Relaxed crystal structures

V12CoAl3 (Pmmm), relaxed in r2SCAN:
{"group": "Pmmm", "cell": {"a": 4.72, "b": 4.719, "c": 9.535}, "sites": [["V", "2m", 0, 0.2559, 0], ["V", "2n", 0, 0.2386, 0.5], ["V", "2s", 0.5, 0, 0.1145], ["V", "2s", 0.5, 0, 0.3675], ["V", "4x", 0.257, 0.5, 0.2417], ["Co", "1f", 0.5, 0.5, 0], ["Al", "1h", 0.5, 0.5, 0.5], ["Al", "2q", 0, 0, 0.2489]]}

Fe5Ni (P-3m1), relaxed in r2SCAN:
{"group": "P-3m1", "cell": {"a": 4.029, "c": 4.951}, "sites": [["Ni", "1a", 0, 0, 0], ["Fe", "1b", 0, 0, 0.5], ["Fe", "2d", "1/3", "2/3", 0.3327], ["Fe", "2d", "1/3", "2/3", 0.8299]]}
